Relaxed structures: Pm-3m RuAl(110) on Aea2 Si2CN4(100)

8 cells of RuAl(110) on 3 of Si2CN4(100), with [1-12] along [011]; the film is strained by +1.3% and −0.6% in the plane and +0.0% along its normal. The learned potential PET-MAD placed the film on the substrate, for up to three pairs of terminations. DFT then relaxed up to 6 Å on each side of the interface, with the rest of the substrate held and the rest of the film rigid, and the same atoms of each slab alone.

The interface (48 Al, 21 C, 84 N, 48 Ru and 42 Si atoms), relaxed in r2SCAN+rVV10:
243
Lattice="-2.4176 6.9684 0 -12.0878 -6.9684 0 0 0 43.2" pbc="T T F"
N -12.821 -4.288 6.714
N -7.986 -4.288 6.714
N -5.568 2.68 6.714
N -12.619 0.836 7.139
N -7.784 0.836 7.139
N -2.949 0.836 7.139
Si -9.476 -4.636 7.208
N -12.24 -1.544 7.2
N -7.405 -1.544 7.2
C -12.375 -0.365 7.17
C -7.54 -0.365 7.17
C -2.705 -0.365 7.17
Si -7.058 2.332 7.208
Si -2.223 2.332 7.208
N -4.987 5.425 7.2
Si -12.109 -3.179 7.73
Si -7.274 -3.179 7.73
Si -4.857 3.79 7.73
N -10.425 -3.472 8.006
N -8.007 3.497 8.006
N -3.172 3.497 8.006
N -12.825 -3.228 9.345
N -7.99 -3.228 9.345
N -5.573 3.741 9.345
Si -9.669 -2.867 9.464
Si -7.252 4.102 9.464
Si -2.417 4.102 9.464
N -9.941 -1.205 9.648
N -5.106 -1.205 9.648
N -2.688 5.763 9.648
C -9.887 -0.038 9.947
C -5.052 -0.038 9.947
C -0.217 -0.038 9.947
N -12.316 -5.837 10.233
N -9.898 1.131 10.233
N -5.063 1.131 10.233
Si -12.084 -4.181 10.573
Si -9.666 2.788 10.573
Si -4.831 2.788 10.573
N -10.416 -3.779 10.732
N -7.999 3.19 10.732
N -3.163 3.19 10.732
N -12.825 -3.801 12.083
N -7.989 -3.801 12.083
N -5.572 3.167 12.083
Si -9.665 -4.153 12.238
Si -7.247 2.816 12.238
Si -2.412 2.816 12.238
N -12.362 1.196 12.622
N -7.527 1.196 12.622
N -2.692 1.196 12.622
C -12.33 0 12.763
C -7.495 0 12.763
C -2.66 0 12.763
N -12.362 -1.196 12.905
N -7.527 -1.196 12.905
N -2.692 -1.196 12.905
Si -12.082 -2.816 13.289
Si -7.247 -2.816 13.289
Si -4.83 4.153 13.289
N -10.407 -3.167 13.444
N -5.572 -3.167 13.444
N -3.154 3.801 13.444
N -12.825 -3.167 14.807
N -7.989 -3.167 14.807
N -5.572 3.801 14.807
Si -9.665 -2.816 14.961
Si -7.247 4.153 14.961
Si -2.412 4.153 14.961
N -9.944 -1.196 15.346
N -5.109 -1.196 15.346
N -2.692 5.772 15.346
C -9.913 0 15.487
C -5.077 0 15.487
C -0.242 0 15.487
N -12.362 -5.772 15.628
N -9.944 1.196 15.628
N -5.109 1.196 15.628
Si -12.082 -4.153 16.012
Si -7.247 -4.153 16.012
Si -4.83 2.816 16.012
N -10.407 -3.801 16.167
N -7.989 3.167 16.167
N -3.154 3.167 16.167
N -12.825 -3.801 17.53
N -7.989 -3.801 17.53
N -5.572 3.167 17.53
Si -9.665 -4.153 17.684
Si -7.247 2.816 17.684
Si -2.412 2.816 17.684
N -12.362 1.196 18.069
N -7.527 1.196 18.069
N -2.692 1.196 18.069
C -12.33 0 18.21
C -7.495 0 18.21
C -2.66 0 18.21
N -12.362 -1.196 18.351
N -7.527 -1.196 18.351
N -2.692 -1.196 18.351
Si -12.082 -2.816 18.736
Si -7.247 -2.816 18.736
Si -4.83 4.153 18.736
N -10.407 -3.167 18.89
N -5.572 -3.167 18.89
N -3.154 3.801 18.89
N -12.834 -3.167 20.242
N -7.996 -3.201 20.227
N -5.578 3.753 20.239
Si -9.661 -2.806 20.395
Si -7.256 4.108 20.429
Si -2.409 4.226 20.397
N -2.615 5.893 20.709
N -9.904 -1.172 20.771
N -5.117 -1.232 20.839
C -9.951 0.005 21.02
C -5.021 -0.044 21.007
C -0.232 0.085 21.044
N -4.968 1.147 21.195
N -10.064 1.179 21.278
N -12.416 -5.724 21.39
Si -12.1 -4.05 21.53
Si -7.274 -4.148 21.472
Si -4.812 2.81 21.464
N -10.408 -3.786 21.612
N -7.999 3.095 21.627
N -3.15 3.253 21.638
N -8.018 -3.543 22.9
N -5.607 3.23 22.935
N -12.859 -3.354 22.961
N -2.47 -0.939 23.056
Si -9.711 -3.727 23.194
Si -7.264 2.84 23.195
Si -2.392 3.092 23.19
C -2.363 0.228 23.334
N -12.668 -0.465 23.488
N -7.61 1.243 23.747
N -2.272 1.401 23.741
Si -12.113 -2.085 23.906
N -10.457 -2.405 23.971
Si -4.931 4.468 23.952
Si -7.234 -2.798 24.219
N -9.967 -5.103 24.266
C -12.542 0.532 24.307
N -3.276 4.051 24.305
N -5.493 -3.014 24.35
N -7.492 -1.102 24.456
C -7.258 0.24 24.488
Ru -13.184 -0.59 25.882
Ru -6.165 4.699 25.922
Al -10.9 -4.954 26.042
Ru -8.404 -4.039 26.029
Ru -10.835 -2.343 26.021
Ru -6.011 -0.425 25.991
Ru -8.411 1.088 26.027
Ru -1.279 1.213 25.967
Al -3.557 5.527 26.036
Al -8.469 -1.522 26.134
Ru -3.629 2.916 26.074
Al -5.989 -3.412 26.209
Al -13.239 -3.221 26.209
Al -10.804 0.286 26.201
Al -3.633 0.302 26.199
Al -5.953 2.063 26.243
Al -12.071 -6.7 28.052
Al -9.618 -3.238 28.142
Al -12.086 -1.458 28.149
Ru -2.372 -0.617 28.138
Al -2.372 1.993 28.142
Al -4.837 3.782 28.12
Ru -2.413 4.625 28.15
Ru -12.036 -4.093 28.173
Ru -7.194 -2.341 28.152
Al -4.8 -1.448 28.22
Ru -9.634 -0.615 28.187
Al -7.215 0.255 28.15
Ru -12.102 1.124 28.15
Ru -4.799 1.15 28.241
Al -9.678 2.003 28.17
Ru -7.223 2.864 28.221
Ru -13.292 -0.62 30.248
Ru -1.169 1.125 30.248
Al -10.852 -4.965 30.272
Ru -8.443 -4.095 30.261
Al -13.262 -3.228 30.251
Al -6.026 -3.216 30.278
Ru -10.852 -2.352 30.253
Al -8.429 -1.487 30.261
Ru -6.024 -0.606 30.278
Al -3.574 0.248 30.275
Al -10.863 0.262 30.263
Ru -8.432 1.129 30.265
Al -6.013 2.011 30.302
Ru -3.587 2.881 30.255
Ru -6.011 4.612 30.268
Al -3.611 5.492 30.261
Al -12.059 -6.705 32.358
Ru -12.058 -4.091 32.375
Al -9.642 -3.221 32.358
Ru -7.223 -2.349 32.375
Al -12.059 -1.478 32.358
Al -4.806 -1.478 32.358
Ru -9.64 -0.607 32.375
Ru -2.388 -0.607 32.375
Al -7.224 0.264 32.358
Ru -12.058 1.135 32.375
Ru -4.805 1.135 32.375
Al -9.642 2.006 32.358
Al -2.389 2.006 32.358
Ru -7.223 2.877 32.375
Al -4.806 3.748 32.358
Ru -2.388 4.619 32.375
Ru -8.434 -4.094 34.439
Ru -10.851 -2.352 34.439
Ru -13.269 -0.61 34.439
Ru -6.016 -0.61 34.439
Ru -8.434 1.132 34.439
Ru -1.181 1.132 34.439
Ru -3.598 2.874 34.439
Ru -6.016 4.616 34.439
Al -10.851 -4.965 34.472
Al -13.269 -3.223 34.472
Al -6.016 -3.223 34.472
Al -8.434 -1.48 34.472
Al -10.851 0.262 34.472
Al -3.599 0.262 34.472
Al -6.016 2.004 34.472
Al -3.598 5.488 34.472
Al -12.06 -6.708 36.508
Ru -12.06 -4.096 36.538
Al -9.643 -3.224 36.508
Ru -7.225 -2.354 36.538
Al -12.06 -1.482 36.508
Al -4.808 -1.482 36.508
Ru -9.642 -0.612 36.538
Ru -2.389 -0.612 36.538
Al -7.225 0.26 36.508
Ru -12.06 1.13 36.538
Ru -4.807 1.13 36.538
Al -9.643 2.003 36.508
Al -2.39 2.002 36.508
Ru -7.225 2.873 36.538
Al -4.808 3.745 36.508
Ru -2.389 4.615 36.538

The strained slab of Pm-3m RuAl(110) alone (48 Al and 48 Ru atoms), relaxed in r2SCAN+rVV10:
96
Lattice="-2.4176 6.9684 0 -12.0878 -6.9684 0 0 0 24" pbc="T T F"
Al -10.85 -4.964 6.785
Ru -8.433 -4.093 6.758
Al -13.268 -3.221 6.785
Al -6.015 -3.221 6.785
Ru -10.85 -2.351 6.758
Al -8.433 -1.48 6.785
Ru -13.268 -0.609 6.758
Ru -6.016 -0.608 6.758
Al -10.85 0.263 6.785
Al -3.598 0.263 6.785
Ru -8.432 1.133 6.758
Ru -1.18 1.134 6.758
Al -6.015 2.006 6.785
Ru -3.597 2.876 6.758
Ru -6.015 4.618 6.758
Al -3.597 5.489 6.785
Al -12.059 -6.706 8.841
Al -9.642 -3.222 8.841
Al -12.06 -1.48 8.841
Al -4.807 -1.48 8.841
Al -7.225 0.262 8.842
Al -9.642 2.004 8.841
Al -2.389 2.004 8.841
Al -4.807 3.746 8.841
Ru -12.059 -4.093 8.866
Ru -7.224 -2.351 8.866
Ru -9.642 -0.609 8.866
Ru -2.389 -0.609 8.866
Ru -12.059 1.133 8.866
Ru -4.807 1.133 8.866
Ru -7.225 2.875 8.866
Ru -2.389 4.617 8.866
Ru -8.432 -4.092 10.938
Ru -10.85 -2.35 10.938
Ru -13.268 -0.608 10.938
Ru -6.015 -0.608 10.938
Ru -8.433 1.134 10.938
Ru -1.18 1.134 10.938
Ru -3.598 2.876 10.938
Ru -6.015 4.618 10.938
Al -10.85 -4.963 10.954
Al -13.268 -3.221 10.954
Al -6.015 -3.221 10.954
Al -8.433 -1.479 10.954
Al -10.85 0.263 10.954
Al -3.597 0.263 10.954
Al -6.015 2.005 10.954
Al -3.598 5.489 10.954
Al -12.059 -6.705 13.039
Al -9.642 -3.221 13.039
Al -12.059 -1.479 13.039
Al -4.806 -1.478 13.039
Al -7.224 0.264 13.039
Al -9.642 2.006 13.039
Al -2.389 2.006 13.039
Al -4.806 3.748 13.039
Ru -12.058 -4.091 13.056
Ru -7.223 -2.349 13.056
Ru -9.64 -0.607 13.056
Ru -2.388 -0.607 13.056
Ru -12.058 1.135 13.056
Ru -4.805 1.135 13.056
Ru -7.223 2.877 13.056
Ru -2.388 4.619 13.056
Ru -8.434 -4.094 15.12
Ru -10.851 -2.352 15.12
Ru -13.269 -0.61 15.12
Ru -6.016 -0.61 15.12
Ru -8.434 1.132 15.12
Ru -1.181 1.132 15.12
Ru -3.598 2.874 15.12
Ru -6.016 4.616 15.12
Al -10.851 -4.965 15.153
Al -13.269 -3.223 15.153
Al -6.016 -3.223 15.153
Al -8.434 -1.481 15.153
Al -10.851 0.262 15.153
Al -3.599 0.262 15.153
Al -6.016 2.004 15.153
Al -3.599 5.488 15.153
Al -12.06 -6.708 17.189
Ru -12.06 -4.096 17.219
Al -9.643 -3.224 17.189
Ru -7.224 -2.354 17.219
Al -12.06 -1.482 17.189
Al -4.808 -1.482 17.189
Ru -9.642 -0.612 17.219
Ru -2.389 -0.612 17.219
Al -7.225 0.26 17.189
Ru -12.06 1.13 17.219
Ru -4.807 1.13 17.219
Al -9.643 2.002 17.189
Al -2.39 2.002 17.189
Ru -7.225 2.872 17.219
Al -4.808 3.744 17.189
Ru -2.389 4.615 17.219
